Relaxed surfaces of Sc3S4 (Cmmm)

Miller indices refer to the conventional cell with roughly a = 10.3 Å, b = 7.4 Å, c = 3.7 Å. A slab's termination, or an adsorbate's site, needn't be the most stable one. Unless it was free, the lattice is the bulk crystal's, which may come from another functional.

A (100) slab (24 S and 18 Sc atoms), relaxed in r2SCAN:
42
Lattice="3.6783 0 0 0 14.8074 0 0 0 30.275" pbc="T T F"
S 1.839 5.702 7.439
Sc 0 7.444 7.549
S 1.839 9.187 7.49
S 0 14.8 9.709
S 0 3.591 9.906
Sc 1.839 5.504 9.914
Sc 1.839 9.311 9.972
S 0 11.22 9.988
S 0 7.409 10.062
Sc 1.839 1.761 10.16
Sc 1.839 13.05 10.227
S 1.839 5.45 12.49
S 1.839 1.835 12.579
Sc 0 3.674 12.553
S 1.839 9.357 12.56
Sc 0 11.128 12.63
S 1.839 12.964 12.651
Sc 1.839 5.542 15.046
Sc 1.839 1.851 15.137
S 0 3.697 15.122
S 0 7.399 15.065
Sc 1.839 9.255 15.137
S 0 0.005 15.153
S 0 11.11 15.21
Sc 1.839 12.967 15.229
S 1.839 5.546 17.624
Sc 0 7.382 17.645
Sc 0 0.028 17.722
S 1.839 1.867 17.696
S 1.839 9.152 17.714
S 1.839 13.059 17.785
Sc 1.839 5.46 20.048
Sc 1.839 1.94 20.115
S 0 11.1 20.213
S 0 7.289 20.287
Sc 1.839 9.199 20.303
S 0 0.11 20.369
Sc 1.839 13.005 20.36
S 0 3.709 20.566
Sc 0 11.066 22.726
S 1.839 9.322 22.785
S 1.839 12.808 22.836
